Relaxed structures: F-43m GaAs(110) on I4/mmm Bi2O2Te(103)

3 cells of GaAs(110) on 2 of Bi2O2Te(103), with [1-10] along [010]; the film is strained by +2.8% and −0.4% in the plane and −0.8% along its normal. The learned potential PET-MAD placed the film on the substrate, for up to three pairs of terminations. DFT then relaxed up to 6 Å on each side of the interface, with the rest of the substrate held and the rest of the film rigid, and the same atoms of each slab alone.

The interface (36 As, 32 Bi, 36 Ga, 32 O and 16 Te atoms), relaxed in r2SCAN+rVV10:
152
Lattice="3.9797 0 0 0 17.4279 0 0 0 60.48" pbc="T T F"
O 1.978 6.606 7.39
O 3.967 15.32 7.39
Bi 1.98 4.42 7.907
Bi 3.97 13.134 7.907
Te 3.973 1.726 8.01
Te 1.983 10.44 8.01
Bi 3.947 7.449 8.164
Bi 1.957 16.163 8.164
O 3.97 5.284 8.693
O 1.98 13.998 8.693
O 1.986 4.036 10.106
O 3.976 12.75 10.106
Bi 1.992 1.733 10.551
Bi 0.002 10.447 10.551
Te 1.998 7.667 10.792
Te 0.008 16.381 10.792
Bi 3.977 4.835 11.045
Bi 1.987 13.549 11.045
O 0.002 2.665 11.554
O 1.991 11.379 11.554
O 1.99 1.242 12.974
O 0 9.956 12.974
Bi 0 7.698 13.582
Bi 1.99 16.412 13.582
Te 1.99 4.917 13.699
Te 0 13.631 13.699
Bi 0 2.137 13.816
Bi 1.99 10.851 13.816
O 1.99 8.593 14.424
O 0 17.307 14.424
O 0 7.23 15.873
O 1.99 15.944 15.873
Bi 0 4.971 16.481
Bi 1.99 13.685 16.481
Te 1.99 2.191 16.598
Te 0 10.905 16.598
Bi 1.99 8.125 16.715
Bi 0 16.839 16.715
O 1.99 5.867 17.323
O 0 14.581 17.323
O 0 4.503 18.772
O 1.99 13.217 18.772
Bi 0 2.245 19.38
Bi 1.99 10.959 19.38
Te 0 8.179 19.497
Te 1.99 16.893 19.497
Bi 1.99 5.399 19.614
Bi 0 14.113 19.614
O 1.99 3.14 20.222
O 0 11.854 20.222
O 0 1.777 21.672
O 1.99 10.491 21.672
Bi 1.99 8.233 22.279
Bi 0 16.947 22.279
Te 0 5.453 22.396
Te 1.99 14.167 22.396
Bi 1.99 2.672 22.513
Bi 0 11.386 22.513
O 1.99 0.414 23.121
O 0 9.128 23.121
O 1.991 7.82 24.583
O 3.979 16.562 24.571
Bi 1.992 5.575 25.242
Te 1.991 11.338 25.2
Bi 0.002 14.322 25.161
Bi 1.99 0.066 25.341
Bi 0 8.857 25.313
Te 0.001 2.683 25.413
O 1.992 15.191 25.849
O 0.002 6.464 26
O 0.002 14.007 27.411
O 1.993 5.347 27.482
Bi 0.003 6.166 28.202
Bi 1.993 14.661 28.214
Bi 0.004 11.544 28.318
Bi 1.988 2.751 28.63
Te 1.993 8.884 28.615
O 1.993 12.592 28.669
Te 0.003 0.387 28.831
O 0.007 4.24 29.295
Ga 0.008 10.861 31.026
As 1.999 15.003 31.141
Ga 0.006 4.34 31.221
As 1.997 9.381 31.216
Ga 0.009 16.413 31.221
As 1.996 3.034 31.372
As 0.008 6.179 32.902
Ga 1.998 7.628 32.958
As 0.009 12.126 33.113
Ga 1.999 13.556 33.096
As 0.009 0.34 33.236
Ga 1.999 1.686 33.346
Ga 0.009 4.798 35.005
As 1.999 9.091 34.994
Ga 0.01 10.574 35.027
As 1.999 3.354 35.109
As 1.999 14.91 35.122
Ga 0.01 16.3 35.148
As 0.01 0.396 37.049
Ga 1.999 1.846 37.049
As 0.01 6.205 37.049
Ga 1.999 7.655 37.049
As 0.01 12.014 37.049
Ga 1.999 13.464 37.049
As 2 3.301 39.03
Ga 0.009 4.751 39.03
As 2 9.11 39.03
Ga 0.009 10.56 39.03
As 2 14.919 39.03
Ga 0.009 16.369 39.03
As 0.01 0.396 41.012
Ga 1.999 1.846 41.012
As 0.01 6.205 41.012
Ga 1.999 7.655 41.012
As 0.01 12.014 41.012
Ga 1.999 13.464 41.012
As 2 3.301 42.993
Ga 0.009 4.751 42.993
As 2 9.11 42.993
Ga 0.009 10.56 42.993
As 2 14.919 42.993
Ga 0.009 16.369 42.993
As 0.01 0.396 44.975
Ga 1.999 1.846 44.975
As 0.01 6.205 44.975
Ga 1.999 7.655 44.975
As 0.01 12.014 44.975
Ga 1.999 13.464 44.975
As 2 3.301 46.956
Ga 0.009 4.751 46.956
As 2 9.11 46.956
Ga 0.009 10.56 46.956
As 2 14.919 46.956
Ga 0.009 16.369 46.956
Ga 2.002 1.834 48.923
Ga 2.002 7.643 48.923
Ga 2.002 13.452 48.923
As 0.012 0.373 48.951
As 0.012 6.182 48.951
As 0.012 11.992 48.951
As 2.004 3.314 50.906
As 2.004 9.123 50.906
As 2.004 14.933 50.906
Ga 0.015 4.763 50.998
Ga 0.015 10.572 50.998
Ga 0.015 16.381 50.998
Ga 1.998 1.441 52.444
Ga 1.998 7.25 52.444
Ga 1.998 13.059 52.444
As 0.009 0.236 53.114
As 0.009 6.045 53.114
As 0.009 11.854 53.114

The strained slab of F-43m GaAs(110) alone (36 As and 36 Ga atoms), relaxed in r2SCAN+rVV10:
72
Lattice="3.9797 0 0 0 17.4279 0 0 0 35.84" pbc="T T F"
As 1.993 3.153 6.81
As 1.993 8.962 6.809
As 1.993 14.771 6.809
Ga 0.004 4.361 7.476
Ga 0.004 10.169 7.477
Ga 0.004 15.979 7.477
Ga 2 1.873 8.926
Ga 2 7.682 8.926
Ga 2 13.491 8.926
As 0.009 0.423 9.016
As 0.009 6.232 9.016
As 0.009 12.041 9.016
As 2.001 3.292 10.972
Ga 0.012 4.752 10.999
As 2.001 9.101 10.972
Ga 0.012 10.562 10.999
As 2.001 14.911 10.972
Ga 0.012 16.371 10.999
As 0.011 0.408 12.965
Ga 2.001 1.859 12.965
As 0.011 6.218 12.965
Ga 2.001 7.668 12.965
As 0.011 12.027 12.965
Ga 2.001 13.477 12.965
As 2.001 3.313 14.947
Ga 0.011 4.763 14.947
As 2.001 9.123 14.947
Ga 0.011 10.572 14.947
As 2.001 14.932 14.947
Ga 0.011 16.382 14.947
As 0.011 0.408 16.928
Ga 2.001 1.859 16.928
As 0.011 6.218 16.928
Ga 2.001 7.668 16.928
As 0.011 12.027 16.928
Ga 2.001 13.477 16.928
As 2.001 3.313 18.91
Ga 0.011 4.763 18.91
As 2.001 9.123 18.91
Ga 0.011 10.572 18.91
As 2.001 14.932 18.91
Ga 0.011 16.382 18.91
As 0.011 0.408 20.891
Ga 2.001 1.859 20.891
As 0.011 6.218 20.891
Ga 2.001 7.668 20.891
As 0.011 12.027 20.891
Ga 2.001 13.477 20.891
As 2.001 3.313 22.873
Ga 0.011 4.763 22.873
As 2.001 9.123 22.873
Ga 0.011 10.572 22.873
As 2.001 14.932 22.873
Ga 0.011 16.382 22.873
Ga 2.003 1.846 24.839
Ga 2.003 7.656 24.839
Ga 2.003 13.465 24.839
As 0.013 0.386 24.867
As 0.013 6.195 24.867
As 0.013 12.004 24.867
As 2.006 3.327 26.822
As 2.006 9.136 26.822
As 2.006 14.945 26.822
Ga 0.017 4.776 26.915
Ga 0.017 10.585 26.915
Ga 0.017 16.394 26.915
Ga 2 1.453 28.361
Ga 2 7.263 28.361
Ga 2 13.072 28.361
As 0.011 0.248 29.031
As 0.011 6.058 29.031
As 0.011 11.867 29.031
